Relaxed structures: Pm-3m Ca3SnO(100) on P63mc AlN(10-10)

2 cells of Ca3SnO(100) on 3 of AlN(10-10), with [001] along [0001]; the film is strained by +3.4% and −3.2% in the plane and +0.2% along its normal. The learned potential PET-MAD placed the film on the substrate, for up to three pairs of terminations. DFT then relaxed up to 6 Å on each side of the interface, with the rest of the substrate held and the rest of the film rigid, and the same atoms of each slab alone.

The interface (42 Al, 30 Ca, 42 N, 10 O and 10 Sn atoms), relaxed in r2SCAN+rVV10:
134
Lattice="0 4.9718 0 -9.3047 0 0 0 0 57.6" pbc="T T F"
N -6.205 3.088 7.245
N -3.103 3.088 7.245
N -0.002 3.088 7.245
Al -6.206 4.838 7.441
Al -3.104 4.838 7.441
Al -0.003 4.838 7.441
Al -7.755 2.504 8.011
Al -4.653 2.504 8.011
Al -1.552 2.504 8.011
N -7.756 0.605 8.074
N -4.655 0.605 8.074
N -1.553 0.605 8.074
N -7.755 3.065 9.884
N -4.654 3.065 9.884
N -1.552 3.065 9.884
Al -7.755 4.949 9.921
Al -4.654 4.949 9.921
Al -1.552 4.949 9.921
N -6.205 0.586 10.771
N -3.103 0.586 10.771
N -0.002 0.586 10.771
Al -6.204 2.49 10.767
Al -3.103 2.49 10.767
Al -0.001 2.49 10.767
N -6.203 3.066 12.565
N -3.102 3.066 12.565
N 0 3.066 12.565
Al -6.203 4.963 12.565
Al -3.102 4.963 12.565
Al 0 4.963 12.565
N -7.754 0.58 13.461
N -4.652 0.58 13.461
N -1.551 0.58 13.461
Al -7.754 2.478 13.461
Al -4.652 2.478 13.461
Al -1.551 2.478 13.461
N -7.754 3.066 15.251
N -4.652 3.066 15.251
N -1.551 3.066 15.251
Al -7.754 4.963 15.251
Al -4.652 4.963 15.251
Al -1.551 4.963 15.251
N -6.203 0.58 16.147
N -3.102 0.58 16.147
N 0 0.58 16.147
Al -6.203 2.478 16.147
Al -3.102 2.478 16.147
Al 0 2.478 16.147
N -6.203 3.066 17.937
N -3.102 3.066 17.937
N 0 3.066 17.937
Al -6.203 4.963 17.937
Al -3.102 4.963 17.937
Al 0 4.963 17.937
N -7.754 0.58 18.833
N -4.652 0.58 18.833
N -1.551 0.58 18.833
Al -7.754 2.478 18.833
Al -4.652 2.478 18.833
Al -1.551 2.478 18.833
N -7.744 3.06 20.633
N -4.653 3.07 20.636
N -1.558 3.059 20.633
Al -7.762 4.962 20.632
Al -4.653 4.965 20.605
Al -1.541 4.962 20.631
N -6.193 0.585 21.486
N -3.111 0.585 21.485
N 0 0.56 21.541
Al -9.301 2.453 21.502
Al -6.193 2.479 21.548
Al -3.113 2.478 21.538
Al -6.162 0.018 23.265
Al -3.143 0.015 23.263
N -9.303 3.042 23.303
N -6.191 3.073 23.381
N -3.111 3.072 23.372
Al -9.301 4.941 23.401
Al -7.772 2.363 24.123
Al -1.532 2.357 24.077
N -7.705 0.545 24.169
N -1.599 0.547 24.172
N -4.651 0.576 24.24
Al -4.65 2.444 24.355
O -4.628 3.089 26.03
Ca -6.395 4.687 26.03
Ca -2.947 4.747 26.034
Ca -4.608 2.643 28.337
Ca -9.247 2.717 28.55
Sn -6.959 0.265 28.95
Sn -2.22 0.256 28.934
Ca -4.589 0.227 31.136
Ca -6.905 2.721 31.106
Ca -2.281 2.721 31.098
Ca -9.248 0.236 31.18
O -9.245 2.729 31.164
O -4.592 2.716 31.204
Sn -6.918 0.226 33.542
Sn -2.265 0.226 33.542
Ca -9.244 2.712 33.542
Ca -4.592 2.712 33.542
Ca -9.244 0.226 35.952
Ca -4.592 0.226 35.952
O -9.244 2.712 35.952
Ca -6.918 2.712 35.952
O -4.592 2.712 35.952
Ca -2.265 2.712 35.952
Sn -6.918 0.226 38.361
Sn -2.265 0.226 38.361
Ca -9.244 2.712 38.361
Ca -4.592 2.712 38.361
Ca -9.244 0.226 40.77
Ca -4.592 0.226 40.77
O -9.244 2.712 40.77
Ca -6.918 2.712 40.77
O -4.592 2.712 40.77
Ca -2.265 2.712 40.77
Sn -6.918 0.226 43.18
Sn -2.265 0.226 43.18
Ca -9.244 2.712 43.18
Ca -4.592 2.712 43.18
O -9.265 2.71 45.543
Ca -6.924 2.713 45.469
Ca -9.265 0.228 45.56
Ca -4.57 0.228 45.585
O -4.579 2.709 45.611
Ca -2.262 2.715 45.7
Sn -6.896 0.225 47.783
Ca -8.961 2.709 47.993
Ca -4.859 2.71 48.003
Sn -2.283 0.23 48.173
Ca -8.834 0.219 50.217
Ca -2.091 2.718 50.25
O 0.001 2.723 50.248

The strained slab of Pm-3m Ca3SnO(100) alone (30 Ca, 10 O and 10 Sn atoms), relaxed in r2SCAN+rVV10:
50
Lattice="0 4.9718 0 -9.3047 0 0 0 0 38.4" pbc="T T F"
O -4.636 2.472 7.32
Ca -4.158 0.201 7.376
Ca -6.72 2.582 7.394
Sn -6.926 0.096 9.421
Ca -4.276 2.622 9.563
Ca -0.184 2.605 9.564
Sn -2.207 0.123 9.781
Ca -6.893 2.602 11.843
Ca -9.212 0.118 11.976
Ca -4.577 0.122 11.986
O -9.211 2.601 11.965
O -4.582 2.604 12.008
Ca -2.243 2.604 12.08
Sn -6.895 0.118 14.376
Sn -2.242 0.118 14.376
Ca -9.221 2.603 14.376
Ca -4.569 2.603 14.376
Ca -9.221 0.118 16.786
Ca -4.569 0.118 16.786
O -9.221 2.603 16.786
Ca -6.895 2.603 16.786
O -4.569 2.603 16.786
Ca -2.242 2.603 16.786
Sn -6.895 0.118 19.195
Sn -2.242 0.118 19.195
Ca -9.221 2.603 19.195
Ca -4.569 2.603 19.195
Ca -9.221 0.118 21.605
Ca -4.569 0.118 21.605
O -9.221 2.603 21.605
Ca -6.895 2.603 21.605
O -4.569 2.603 21.605
Ca -2.242 2.603 21.605
Sn -6.895 0.118 24.014
Sn -2.242 0.118 24.014
Ca -9.221 2.603 24.014
Ca -4.569 2.603 24.014
Ca -6.9 2.604 26.303
Ca -9.242 0.12 26.394
Ca -4.547 0.119 26.419
O -9.242 2.602 26.377
O -4.556 2.601 26.445
Ca -2.239 2.607 26.534
Sn -6.873 0.116 28.617
Ca -8.938 2.601 28.827
Ca -4.836 2.602 28.837
Sn -2.259 0.122 29.007
Ca -8.811 0.11 31.051
O -9.281 2.614 31.082
Ca -2.068 2.61 31.084
